Relaxed structures from a DFT study of O at the coincidence interface of Mo(001) with TiN(001)

They can include metastable forms and reference structures, such as a clean host or a free molecule. Learned potentials proposed many of the starting structures, and made any amorphous part.

A slab (Mo73N36OTi36), relaxed in r2SCAN with the first 26 atoms held:
146
Lattice="6.3013 6.3013 0 -6.3013 6.3013 0 0 0 35.49" pbc="T T F"
Ti 0.128 2.231 12.841
N -2.032 6.373 12.768
Ti 2.118 4.221 12.874
Ti 0.077 6.375 12.884
Ti -2.03 8.482 12.884
Ti 2.101 8.51 12.869
Ti 0.106 10.506 12.869
Ti -2.035 4.213 12.968
N -4.114 4.291 12.956
N 0.045 4.298 12.969
N 4.235 4.281 12.975
N 2.178 6.338 12.975
Ti -4.191 6.37 12.968
Ti 4.269 6.372 12.971
N 0.043 8.448 12.971
N -4.107 8.45 12.969
N 0.029 0.049 13.082
N -2.054 2.132 13.082
Mo -3.588 4.816 15.112
Mo -0.289 4.812 15.117
Mo 2.977 5.08 15.126
Mo -3.592 8.115 15.117
Mo -0.277 8.128 15.126
Mo -0.518 1.585 15.201
Mo 3.044 7.966 15.172
Mo -0.438 11.449 15.172
N 0.052 2.156 6.526
N -2.043 4.259 6.495
N 2.161 4.264 6.509
N -4.146 6.362 6.495
N 0.057 6.362 6.499
N 4.258 6.362 6.512
N -2.044 8.463 6.498
N 2.162 8.458 6.517
N 0.053 10.567 6.518
Ti 0.056 0.059 6.684
Ti -2.044 2.161 6.684
Ti 2.158 2.158 6.675
Ti -4.143 4.262 6.677
Ti 0.055 4.262 6.675
Ti 4.256 4.261 6.679
Ti -2.044 6.361 6.652
Ti 2.158 6.36 6.679
Ti 0.056 8.46 6.673
N -2.044 6.361 8.646
N 0.056 0.06 8.691
N -2.043 2.16 8.691
Ti 0.06 2.164 8.717
N 2.158 2.157 8.674
N -4.142 4.264 8.68
Ti -2.045 4.257 8.668
N 0.053 4.262 8.674
Ti 2.15 4.254 8.69
N 4.259 4.261 8.679
Ti -4.149 6.361 8.668
Ti 0.061 6.362 8.677
N 2.158 6.363 8.679
Ti 4.259 6.363 8.692
Ti -2.043 8.465 8.676
N 0.055 8.46 8.669
Ti 2.152 8.468 8.702
Ti 0.063 10.557 8.701
Ti 0.04 0.058 10.831
Ti -2.046 2.143 10.833
N 0.057 2.162 10.809
N -2.043 4.249 10.832
Ti -4.12 4.285 10.791
Ti 0.038 4.279 10.782
N 2.155 4.259 10.808
Ti 4.254 4.294 10.809
Ti -2.057 6.348 10.799
N -4.156 6.362 10.831
N 0.064 6.363 10.81
Ti 2.19 6.358 10.807
Ti -4.126 8.443 10.782
N -2.042 8.47 10.81
Ti 0.047 8.452 10.77
N 2.158 8.463 10.813
N 0.058 10.563 10.813
N 4.263 6.367 10.853
Mo 1.242 3.346 16.614
Mo -1.914 6.49 16.563
Mo 1.224 6.498 16.614
Mo -1.907 9.628 16.613
Mo 1.232 9.638 16.626
Mo -1.909 3.365 16.655
Mo -5.04 6.496 16.655
Mo 4.384 6.487 16.807
Mo -3.48 4.924 18.234
Mo -0.338 4.929 18.229
Mo 2.802 4.906 18.233
Mo -3.475 8.068 18.229
Mo -0.345 8.06 18.227
Mo 2.795 8.077 18.246
Mo -0.327 11.201 18.249
Mo -0.325 1.778 18.256
Mo 1.239 3.342 19.792
Mo -1.913 3.351 19.81
Mo -5.054 6.492 19.809
Mo -1.912 6.494 19.768
Mo 1.231 6.49 19.795
Mo -1.915 9.636 19.795
Mo 1.237 9.642 19.807
Mo 4.39 6.491 19.853
Mo -0.337 1.767 21.387
Mo -3.489 4.917 21.383
Mo -0.34 4.92 21.381
Mo 2.813 4.917 21.385
Mo -3.486 8.067 21.378
Mo -0.34 8.065 21.375
Mo 2.813 8.068 21.381
Mo -0.334 11.216 21.39
Mo 1.238 3.345 22.939
Mo -1.916 6.491 22.949
Mo -1.917 3.343 22.975
Mo -5.066 6.49 22.968
Mo 1.239 6.499 22.968
Mo 4.39 6.491 22.977
Mo -1.909 9.646 22.97
Mo 1.238 9.643 22.979
Mo -0.352 1.768 24.511
Mo -3.489 4.906 24.536
Mo -0.351 4.934 24.53
Mo 2.824 4.93 24.528
Mo -3.472 8.067 24.511
Mo -0.337 8.06 24.505
Mo 2.809 8.062 24.503
Mo -0.338 11.206 24.537
Mo 1.237 3.349 26.051
Mo -5.064 6.501 26.098
Mo -1.903 6.497 26.142
Mo 1.239 9.623 26.128
Mo -1.918 3.332 26.164
Mo 1.237 6.506 26.16
Mo 4.375 6.5 26.154
Mo -1.909 9.63 26.161
Mo -0.463 7.972 27.521
Mo 2.918 7.992 27.513
Mo -0.277 1.837 27.578
Mo 2.746 4.844 27.59
Mo -0.272 4.863 27.591
Mo -3.534 8.124 27.579
Mo -3.651 4.977 27.665
Mo -0.178 11.264 27.659
Mo 1.241 3.329 28.948
O 1.234 11.305 28.966

A slab (Mo73N36OTi36), relaxed in r2SCAN with the first 26 atoms held:
146
Lattice="6.3013 6.3013 0 -6.3013 6.3013 0 0 0 35.49" pbc="T T F"
Ti 0.128 2.231 12.841
N -2.032 6.373 12.768
Ti 2.118 4.221 12.874
Ti 0.077 6.375 12.884
Ti -2.03 8.482 12.884
Ti 2.101 8.51 12.869
Ti 0.106 10.506 12.869
Ti -2.035 4.213 12.968
N -4.114 4.291 12.956
N 0.045 4.298 12.969
N 4.235 4.281 12.975
N 2.178 6.338 12.975
Ti -4.191 6.37 12.968
Ti 4.269 6.372 12.971
N 0.043 8.448 12.971
N -4.107 8.45 12.969
N 0.029 0.049 13.082
N -2.054 2.132 13.082
Mo -3.588 4.816 15.112
Mo -0.289 4.812 15.117
Mo 2.977 5.08 15.126
Mo -3.592 8.115 15.117
Mo -0.277 8.128 15.126
Mo -0.518 1.585 15.201
Mo 3.044 7.966 15.172
Mo -0.438 11.449 15.172
N 0.052 2.156 6.526
N -2.043 4.259 6.495
N 2.16 4.264 6.509
N -4.146 6.362 6.495
N 0.057 6.361 6.499
N 4.258 6.362 6.512
N -2.044 8.463 6.499
N 2.162 8.458 6.517
N 0.053 10.567 6.517
Ti 0.056 0.059 6.685
Ti -2.045 2.161 6.684
Ti 2.158 2.158 6.675
Ti -4.143 4.263 6.677
Ti 0.055 4.262 6.675
Ti 4.256 4.261 6.679
Ti -2.044 6.361 6.653
Ti 2.158 6.36 6.679
Ti 0.056 8.46 6.673
N -2.045 6.361 8.646
N 0.056 0.06 8.691
N -2.043 2.16 8.691
Ti 0.06 2.164 8.718
N 2.158 2.157 8.674
N -4.142 4.264 8.68
Ti -2.045 4.257 8.668
N 0.053 4.262 8.674
Ti 2.15 4.254 8.69
N 4.259 4.261 8.679
Ti -4.149 6.361 8.669
Ti 0.061 6.362 8.677
N 2.157 6.363 8.679
Ti 4.259 6.363 8.692
Ti -2.043 8.465 8.676
N 0.055 8.46 8.669
Ti 2.152 8.468 8.702
Ti 0.063 10.557 8.701
Ti 0.039 0.058 10.831
Ti -2.046 2.143 10.833
N 0.057 2.162 10.809
N -2.043 4.249 10.832
Ti -4.121 4.285 10.791
Ti 0.038 4.279 10.782
N 2.155 4.259 10.808
Ti 4.254 4.294 10.808
Ti -2.057 6.348 10.798
N -4.156 6.362 10.831
N 0.064 6.363 10.81
Ti 2.19 6.358 10.807
Ti -4.126 8.443 10.782
N -2.042 8.471 10.811
Ti 0.046 8.452 10.769
N 2.159 8.463 10.813
N 0.058 10.563 10.813
N 4.263 6.367 10.853
Mo 1.243 3.349 16.613
Mo -1.914 6.493 16.563
Mo 1.224 6.501 16.613
Mo -1.906 9.631 16.613
Mo 1.233 9.64 16.623
Mo -1.908 3.368 16.654
Mo -5.04 6.499 16.654
Mo 4.384 6.489 16.808
Mo -3.48 4.929 18.233
Mo -0.337 4.934 18.23
Mo 2.803 4.911 18.233
Mo -3.474 8.074 18.23
Mo -0.343 8.066 18.228
Mo 2.797 8.083 18.248
Mo -0.326 11.206 18.248
Mo -0.324 1.784 18.255
Mo 1.24 3.349 19.792
Mo -1.912 3.357 19.809
Mo -5.055 6.499 19.809
Mo -1.91 6.501 19.767
Mo 1.231 6.496 19.794
Mo -1.915 9.642 19.795
Mo 1.237 9.648 19.804
Mo 4.389 6.498 19.855
Mo -0.335 1.776 21.39
Mo -3.486 4.927 21.377
Mo -0.337 4.925 21.38
Mo 2.815 4.926 21.383
Mo -3.487 8.076 21.38
Mo -0.338 8.074 21.377
Mo 2.813 8.079 21.383
Mo -0.334 11.226 21.384
Mo 1.237 3.349 22.937
Mo -1.915 6.498 22.935
Mo -1.916 3.349 22.972
Mo -5.066 6.497 22.972
Mo 1.238 6.503 22.962
Mo 4.39 6.503 22.977
Mo -1.912 9.652 22.963
Mo 1.238 9.652 22.972
Mo -0.348 1.766 24.539
Mo -3.498 4.918 24.505
Mo -0.343 4.921 24.524
Mo 2.824 4.938 24.52
Mo -3.494 8.072 24.525
Mo -0.331 8.085 24.522
Mo 2.81 8.085 24.515
Mo -0.331 11.225 24.515
Mo 1.245 3.359 26.073
Mo -1.924 6.492 26.074
Mo 1.241 6.523 26.146
Mo -1.893 9.658 26.148
Mo -1.928 3.345 26.162
Mo -5.071 6.488 26.161
Mo 4.382 6.497 26.161
Mo 1.242 9.66 26.163
Mo -3.33 5.079 27.544
Mo 2.739 8.086 27.516
Mo -0.33 11.162 27.515
Mo -0.206 4.906 27.592
Mo 2.878 4.993 27.61
Mo -0.537 7.87 27.578
Mo -3.509 8.212 27.592
Mo -0.336 1.777 27.707
Mo 1.238 3.352 28.973
O -0.068 2.05 29.601

A slab (Mo74N36OTi36), relaxed in r2SCAN with the first 26 atoms held:
147
Lattice="6.3013 6.3013 0 -6.3013 6.3013 0 0 0 35.49" pbc="T T F"
Ti 0.128 2.231 12.841
N -2.032 6.373 12.768
Ti 2.118 4.221 12.874
Ti 0.077 6.375 12.884
Ti -2.03 8.482 12.884
Ti 2.101 8.51 12.869
Ti 0.106 10.506 12.869
Ti -2.035 4.213 12.968
N -4.114 4.291 12.956
N 0.045 4.298 12.969
N 4.235 4.281 12.975
N 2.178 6.338 12.975
Ti -4.191 6.37 12.968
Ti 4.269 6.372 12.971
N 0.043 8.448 12.971
N -4.107 8.45 12.969
N 0.029 0.049 13.082
N -2.054 2.132 13.082
Mo -3.588 4.816 15.112
Mo -0.289 4.812 15.117
Mo 2.977 5.08 15.126
Mo -3.592 8.115 15.117
Mo -0.277 8.128 15.126
Mo -0.518 1.585 15.201
Mo 3.044 7.966 15.172
Mo -0.438 11.449 15.172
N 0.052 2.156 6.526
N -2.043 4.259 6.495
N 2.16 4.264 6.509
N -4.146 6.362 6.495
N 0.057 6.362 6.499
N 4.258 6.362 6.512
N -2.044 8.463 6.498
N 2.162 8.458 6.517
N 0.053 10.567 6.517
Ti 0.056 0.06 6.684
Ti -2.044 2.161 6.684
Ti 2.158 2.158 6.675
Ti -4.143 4.262 6.677
Ti 0.055 4.262 6.675
Ti 4.256 4.261 6.679
Ti -2.044 6.361 6.652
Ti 2.158 6.36 6.679
Ti 0.056 8.46 6.673
N -2.045 6.361 8.646
N 0.056 0.06 8.691
N -2.043 2.16 8.691
Ti 0.06 2.164 8.717
N 2.158 2.157 8.674
N -4.142 4.264 8.68
Ti -2.045 4.257 8.668
N 0.053 4.263 8.674
Ti 2.15 4.254 8.69
N 4.259 4.261 8.678
Ti -4.149 6.361 8.668
Ti 0.061 6.362 8.676
N 2.158 6.363 8.679
Ti 4.259 6.363 8.692
Ti -2.043 8.465 8.676
N 0.055 8.46 8.669
Ti 2.152 8.468 8.702
Ti 0.062 10.557 8.701
Ti 0.039 0.058 10.831
Ti -2.046 2.143 10.833
N 0.057 2.162 10.809
N -2.043 4.249 10.832
Ti -4.121 4.285 10.791
Ti 0.038 4.279 10.782
N 2.156 4.259 10.807
Ti 4.254 4.294 10.808
Ti -2.057 6.348 10.799
N -4.156 6.362 10.831
N 0.064 6.363 10.81
Ti 2.19 6.358 10.807
Ti -4.126 8.443 10.782
N -2.042 8.47 10.81
Ti 0.046 8.452 10.77
N 2.158 8.463 10.813
N 0.058 10.563 10.813
N 4.263 6.367 10.853
Mo 1.24 3.345 16.614
Mo -1.915 6.489 16.565
Mo 1.222 6.497 16.614
Mo -1.908 9.627 16.609
Mo 1.231 9.635 16.625
Mo -1.91 3.365 16.652
Mo -5.04 6.495 16.652
Mo 4.382 6.486 16.808
Mo -3.483 4.922 18.234
Mo -0.34 4.929 18.23
Mo 2.799 4.904 18.231
Mo -3.477 8.065 18.232
Mo -0.345 8.059 18.227
Mo 2.794 8.076 18.248
Mo -0.327 1.777 18.257
Mo -0.329 11.2 18.25
Mo -1.915 3.35 19.802
Mo 1.237 3.341 19.795
Mo -5.057 6.489 19.801
Mo -1.914 6.493 19.77
Mo 1.23 6.488 19.798
Mo -1.918 9.635 19.787
Mo 1.235 9.641 19.805
Mo 4.388 6.491 19.856
Mo -0.339 1.764 21.39
Mo -3.488 4.916 21.382
Mo -0.337 4.915 21.384
Mo 2.809 4.913 21.383
Mo -3.487 8.065 21.385
Mo -0.343 8.063 21.374
Mo 2.811 8.066 21.384
Mo -0.339 11.211 21.39
Mo 1.239 3.344 22.95
Mo -5.065 6.489 22.944
Mo -1.911 3.339 22.958
Mo -1.912 6.49 22.952
Mo 1.235 6.492 22.978
Mo 4.384 6.486 22.976
Mo -1.913 9.637 22.954
Mo 1.237 9.635 22.973
Mo -0.348 1.766 24.515
Mo -3.479 4.902 24.525
Mo -0.338 4.94 24.536
Mo 2.807 4.924 24.525
Mo -3.465 8.066 24.531
Mo -0.329 8.059 24.503
Mo 2.803 8.061 24.517
Mo -0.345 11.2 24.526
Mo -1.926 3.34 26.136
Mo 1.226 3.341 26.098
Mo -5.064 6.474 26.069
Mo -1.894 6.503 26.129
Mo 4.38 6.509 26.145
Mo -1.913 9.637 26.137
Mo 1.241 6.489 26.183
Mo 1.237 9.618 26.165
Mo -0.464 8.082 27.516
Mo 2.941 8.156 27.535
Mo -0.309 4.738 27.61
Mo -3.533 5.022 27.585
Mo -3.594 8.039 27.643
Mo -0.275 11.247 27.574
Mo -0.329 1.691 27.654
Mo 2.831 4.912 27.676
Mo 1.33 3.326 29.043
Mo -5.118 6.517 28.995
O 2.513 4.714 29.6

A slab (Mo73N36OTi36), relaxed in r2SCAN with the first 26 atoms held:
146
Lattice="6.3013 6.3013 0 -6.3013 6.3013 0 0 0 35.49" pbc="T T F"
Ti 0.128 2.231 12.841
N -2.032 6.373 12.768
Ti 2.118 4.221 12.874
Ti 0.077 6.375 12.884
Ti -2.03 8.482 12.884
Ti 2.101 8.51 12.869
Ti 0.106 10.506 12.869
Ti -2.035 4.213 12.968
N -4.114 4.291 12.956
N 0.045 4.298 12.969
N 4.235 4.281 12.975
N 2.178 6.338 12.975
Ti -4.191 6.37 12.968
Ti 4.269 6.372 12.971
N 0.043 8.448 12.971
N -4.107 8.45 12.969
N 0.029 0.049 13.082
N -2.054 2.132 13.082
Mo -3.588 4.816 15.112
Mo -0.289 4.812 15.117
Mo 2.977 5.08 15.126
Mo -3.592 8.115 15.117
Mo -0.277 8.128 15.126
Mo -0.518 1.585 15.201
Mo 3.044 7.966 15.172
Mo -0.438 11.449 15.172
O 0.075 8.479 4.375
Ti 0.062 8.467 6.008
N 0.054 2.158 6.532
N -2.042 4.263 6.504
N 2.163 4.267 6.52
N -4.143 6.363 6.505
N 0.059 6.351 6.537
N 4.258 6.362 6.521
N -2.055 8.465 6.536
Ti -2.035 6.37 6.649
N 2.178 8.46 6.554
N 0.054 10.583 6.554
Ti 0.057 0.071 6.682
Ti -2.034 2.162 6.682
Ti 2.149 2.16 6.673
Ti -4.145 4.261 6.673
Ti 0.056 4.253 6.673
Ti 2.154 6.369 6.675
Ti -2.036 10.559 6.675
N -2.045 6.36 8.641
N -2.053 2.162 8.682
Ti 0.064 2.169 8.724
Ti 2.145 4.249 8.685
N -4.14 4.266 8.672
Ti -2.037 4.254 8.665
N 0.055 4.277 8.667
N 4.257 4.265 8.672
N -6.243 6.353 8.682
Ti -4.151 6.369 8.666
Ti 0.059 6.417 8.67
N 2.16 6.361 8.672
Ti 4.268 6.372 8.69
N -4.129 8.46 8.667
Ti -1.989 8.464 8.669
N 0.057 8.463 8.711
Ti 2.099 8.467 8.696
Ti 0.062 10.504 8.696
Ti 0.041 0.058 10.821
Ti -2.046 2.144 10.822
N 0.057 2.161 10.813
Ti -4.123 4.283 10.775
N -2.044 4.251 10.83
Ti 0.038 4.279 10.775
N 2.156 4.26 10.807
Ti 4.257 4.292 10.794
N -4.154 6.362 10.83
Ti -2.052 6.353 10.793
N 0.065 6.367 10.81
Ti 2.187 6.36 10.792
Ti -4.126 8.444 10.774
N -2.038 8.471 10.81
Ti 0.048 8.453 10.842
N 2.159 8.464 10.811
N 0.059 10.563 10.811
N 4.262 6.366 10.851
Mo 1.243 3.348 16.612
Mo -1.911 6.493 16.564
Mo 1.226 6.5 16.61
Mo -1.905 9.63 16.607
Mo 1.234 9.638 16.619
Mo -1.909 3.367 16.651
Mo -5.038 6.496 16.651
Mo 4.384 6.487 16.804
Mo -3.479 4.928 18.24
Mo -0.336 4.93 18.228
Mo 2.802 4.906 18.239
Mo -3.474 8.069 18.23
Mo -0.343 8.061 18.233
Mo 2.798 8.079 18.246
Mo -0.326 11.202 18.248
Mo -0.325 1.779 18.256
Mo 1.24 3.343 19.792
Mo -1.91 3.352 19.802
Mo -5.055 6.494 19.8
Mo -1.911 6.496 19.765
Mo 1.233 6.49 19.793
Mo -1.914 9.637 19.784
Mo 1.239 9.645 19.8
Mo 4.39 6.493 19.853
Mo -0.339 1.77 21.387
Mo -3.486 4.919 21.396
Mo -0.338 4.921 21.374
Mo 2.812 4.915 21.399
Mo -3.485 8.068 21.379
Mo -0.338 8.068 21.394
Mo 2.814 8.069 21.378
Mo -0.337 11.217 21.384
Mo 1.238 3.346 22.945
Mo -5.064 6.491 22.947
Mo -1.908 6.498 22.933
Mo -1.908 9.639 22.939
Mo -1.919 3.344 22.955
Mo 1.235 6.5 22.963
Mo 4.383 6.49 22.97
Mo 1.233 9.637 22.965
Mo -0.364 1.768 24.515
Mo -3.487 4.905 24.547
Mo -0.346 4.943 24.517
Mo 2.811 4.93 24.544
Mo -3.453 8.068 24.523
Mo 2.794 8.069 24.495
Mo -0.346 11.195 24.517
Mo -0.325 8.067 24.585
Mo -1.936 3.333 26.14
Mo 1.224 3.343 26.064
Mo -5.078 6.491 26.063
Mo -1.905 6.489 26.092
Mo 1.255 6.486 26.134
Mo 4.365 6.505 26.142
Mo -1.905 9.647 26.092
Mo 1.255 9.65 26.133
Mo 2.856 8.07 27.493
Mo -0.254 1.772 27.626
Mo -0.328 4.823 27.57
Mo 2.764 4.794 27.596
Mo -3.532 5.035 27.599
Mo -3.584 8.067 27.643
Mo -0.323 11.321 27.569
Mo 1.243 3.354 28.972
Mo -5.052 6.484 28.97

A slab (Mo73N36OTi36), relaxed in r2SCAN with the first 26 atoms held:
146
Lattice="6.3013 6.3013 0 -6.3013 6.3013 0 0 0 35.49" pbc="T T F"
Ti 0.128 2.231 12.841
N -2.032 6.373 12.768
Ti 2.118 4.221 12.874
Ti 0.077 6.375 12.884
Ti -2.03 8.482 12.884
Ti 2.101 8.51 12.869
Ti 0.106 10.506 12.869
Ti -2.035 4.213 12.968
N -4.114 4.291 12.956
N 0.045 4.298 12.969
N 4.235 4.281 12.975
N 2.178 6.338 12.975
Ti -4.191 6.37 12.968
Ti 4.269 6.372 12.971
N 0.043 8.448 12.971
N -4.107 8.45 12.969
N 0.029 0.049 13.082
N -2.054 2.132 13.082
Mo -3.588 4.816 15.112
Mo -0.289 4.812 15.117
Mo 2.977 5.08 15.126
Mo -3.592 8.115 15.117
Mo -0.277 8.128 15.126
Mo -0.518 1.585 15.201
Mo 3.044 7.966 15.172
Mo -0.438 11.449 15.172
N 0.052 2.156 6.527
N -2.043 4.259 6.495
N 2.161 4.264 6.509
N -4.146 6.362 6.495
N 0.057 6.362 6.499
N 4.258 6.362 6.512
N -2.044 8.463 6.499
N 2.162 8.458 6.517
N 0.053 10.567 6.518
Ti 0.056 0.06 6.684
Ti -2.045 2.161 6.684
Ti 2.158 2.158 6.675
Ti -4.143 4.263 6.677
Ti 0.055 4.262 6.675
Ti 4.256 4.261 6.679
Ti -2.044 6.361 6.652
Ti 2.158 6.361 6.679
Ti 0.056 8.46 6.673
N -2.044 6.361 8.646
N 0.056 0.061 8.691
N -2.043 2.16 8.691
Ti 0.06 2.164 8.718
N 2.158 2.157 8.674
N -4.142 4.264 8.68
Ti -2.045 4.257 8.668
N 0.053 4.262 8.674
Ti 2.15 4.254 8.69
N 4.259 4.261 8.679
Ti -4.149 6.361 8.668
Ti 0.061 6.362 8.676
N 2.158 6.363 8.679
Ti 4.259 6.363 8.691
Ti -2.043 8.465 8.676
N 0.055 8.46 8.669
Ti 2.152 8.468 8.702
Ti 0.062 10.557 8.701
Ti 0.04 0.058 10.831
Ti -2.046 2.144 10.833
N 0.057 2.162 10.809
N -2.043 4.249 10.831
Ti -4.121 4.285 10.79
Ti 0.038 4.279 10.781
N 2.156 4.259 10.807
Ti 4.254 4.294 10.809
Ti -2.057 6.348 10.799
N -4.156 6.362 10.831
N 0.064 6.363 10.811
Ti 2.19 6.358 10.807
Ti -4.127 8.443 10.781
N -2.042 8.47 10.811
Ti 0.047 8.452 10.768
N 2.159 8.463 10.813
N 0.058 10.563 10.813
N 4.263 6.367 10.853
Mo 1.243 3.348 16.612
Mo -5.038 6.498 16.647
Mo -1.911 6.492 16.56
Mo 1.225 6.5 16.608
Mo -1.905 9.629 16.603
Mo 1.232 9.638 16.619
Mo -1.909 3.368 16.65
Mo 4.384 6.488 16.805
Mo -3.479 4.927 18.239
Mo -0.335 4.931 18.227
Mo 2.802 4.907 18.238
Mo -3.475 8.07 18.231
Mo -0.342 8.062 18.235
Mo 2.798 8.08 18.244
Mo -0.324 1.78 18.258
Mo -0.326 11.204 18.25
Mo 1.242 3.347 19.792
Mo -1.909 3.354 19.8
Mo -5.054 6.497 19.793
Mo -1.908 6.499 19.762
Mo 1.234 6.493 19.79
Mo -1.912 9.64 19.777
Mo 1.241 9.648 19.799
Mo 4.392 6.494 19.854
Mo -0.337 1.772 21.386
Mo -3.487 4.922 21.396
Mo -0.337 4.923 21.375
Mo 2.813 4.918 21.403
Mo -3.485 8.07 21.384
Mo -0.337 8.071 21.394
Mo 2.815 8.069 21.375
Mo -0.336 11.22 21.39
Mo -5.06 6.499 22.939
Mo -1.904 6.503 22.932
Mo -1.906 9.648 22.93
Mo -1.915 3.349 22.951
Mo 1.242 3.35 22.953
Mo 1.239 6.505 22.959
Mo 4.386 6.496 22.973
Mo 1.234 9.643 22.965
Mo -0.361 1.776 24.512
Mo -3.484 4.909 24.546
Mo -0.341 4.944 24.518
Mo -3.461 8.064 24.531
Mo 2.79 8.078 24.487
Mo -0.337 11.206 24.538
Mo 2.816 4.934 24.566
Mo -0.332 8.069 24.582
Mo -1.892 9.637 26.043
Mo -1.935 3.338 26.133
Mo 1.228 3.355 26.085
Mo -5.051 6.526 26.063
Mo -1.917 6.478 26.088
Mo 1.263 6.491 26.142
Mo 4.378 6.524 26.129
Mo 1.261 9.664 26.131
Mo 2.851 8.053 27.49
Mo -0.272 1.767 27.628
Mo -0.353 4.839 27.566
Mo -3.562 5.028 27.584
Mo -0.374 11.262 27.641
Mo 2.734 4.773 27.686
Mo -3.599 8.073 27.694
O -1.838 10.015 28.159
Mo 1.13 3.375 28.996
Mo -5.056 6.497 28.974
